Relaxed point defects in V8C7 (P4332)

Each is one defect in a periodic cell, named by the atoms that it adds and removes. Nearby atoms may have rearranged, and its site needn't be the most stable one. Unless it was free, the lattice is the bulk crystal's, which may come from another functional.

S in place of one V atom (C28SV31), relaxed in r2SCAN:
60
Lattice="8.2999 0 0 0 8.2999 0 8.2999 8.2999 8.2999" pbc="T T T"
V 1.086 7.222 0.882
C 1.04 1.045 0.969
C 5.193 1.039 1.029
C 3.13 3.079 1.003
V 5.034 3.065 1.017
V 1.22 3.158 1.047
C 5.224 5.152 1.037
C 9.336 5.19 1.05
C 3.104 7.269 1.03
V 5.161 7.282 0.999
V 3.101 5.213 1.068
V 7.303 5.334 1.065
C 7.297 7.238 1.07
V 7.249 9.146 1.118
V 3.126 9.282 1.21
V 5.213 5.135 2.951
V 3.149 3.144 3.138
C 5.195 3.116 3.112
C 9.307 3.124 3.073
V 9.314 5.037 3.074
C 7.26 5.185 3.112
C 11.42 5.194 3.123
V 3.275 7.205 3.135
C 7.267 9.332 3.094
C 11.376 9.296 3.107
V 5.221 9.357 3.089
V 9.281 9.511 3.052
C 5.188 7.22 3.151
V 7.101 7.224 3.163
V 7.202 11.441 3.259
V 11.33 9.307 5.004
V 11.252 5.208 5.136
V 7.33 9.3 5.102
C 9.337 9.327 5.117
V 9.358 11.388 5.146
V 7.424 5.234 5.158
C 9.338 5.219 5.157
C 7.271 7.254 5.18
C 11.405 7.266 5.192
V 13.463 7.429 5.249
C 13.46 9.332 5.224
V 13.436 11.237 5.204
C 7.228 11.441 5.164
C 11.413 11.402 5.195
V 9.359 7.295 5.355
V 7.199 11.492 7.07
V 11.469 11.59 7.208
C 11.451 13.489 7.222
V 11.453 15.389 7.239
V 7.24 15.494 7.232
C 13.485 7.263 7.253
C 7.35 9.36 7.288
V 13.652 9.366 7.317
C 9.332 11.348 7.268
C 13.489 11.412 7.255
V 9.308 13.447 7.295
C 15.55 13.47 7.258
C 9.361 15.543 7.266
V 13.541 13.466 7.422
S 9.036 9.687 7.591

S in place of one C atom (C27SV32), relaxed in r2SCAN:
60
Lattice="8.2999 0 0 0 8.2999 0 8.2999 8.2999 8.2999" pbc="T T T"
V 1.091 7.279 0.892
C 5.187 1.043 1.031
C 3.137 3.083 1.027
V 5.033 3.063 1.026
C 5.229 5.16 1.042
C 3.108 7.273 1.046
V 5.159 7.29 1.017
V 3.092 5.229 1.074
C 9.337 5.196 1.057
V 7.318 5.349 1.065
C 7.293 7.258 1.078
V 7.284 9.166 1.096
C 9.337 9.321 1.054
V 1.231 3.084 1.163
V 3.091 9.279 1.209
V 5.214 5.14 2.949
C 5.195 3.119 3.11
C 9.303 3.115 3.093
V 9.316 5.044 3.069
C 7.262 5.191 3.108
C 11.419 5.199 3.124
V 3.274 7.21 3.14
C 5.187 7.226 3.149
C 7.267 9.329 3.102
C 11.381 9.297 3.117
V 5.216 9.358 3.085
V 9.284 9.483 3.096
V 3.16 11.445 3.146
V 7.101 7.235 3.165
V 7.195 11.436 3.254
V 11.357 9.31 5.026
V 9.351 11.388 5.05
C 9.337 5.225 5.15
V 11.253 5.221 5.134
V 7.283 9.301 5.146
V 7.422 5.241 5.154
C 7.255 7.251 5.176
C 11.413 7.267 5.184
V 13.46 7.425 5.235
C 9.338 9.318 5.179
C 13.446 9.333 5.215
V 13.436 11.242 5.19
C 7.215 11.445 5.152
C 11.425 11.419 5.191
V 9.359 7.306 5.331
V 7.126 11.464 7.058
V 11.548 11.617 7.211
C 11.46 13.523 7.23
V 11.48 15.421 7.239
V 15.515 15.529 7.23
C 9.372 7.281 7.26
C 13.48 7.265 7.256
V 9.144 9.212 7.291
V 13.642 9.349 7.312
C 15.537 9.348 7.292
S 9.337 11.383 7.292
C 13.487 11.417 7.258
C 15.55 13.484 7.256
V 9.324 13.625 7.287
V 13.538 13.485 7.432
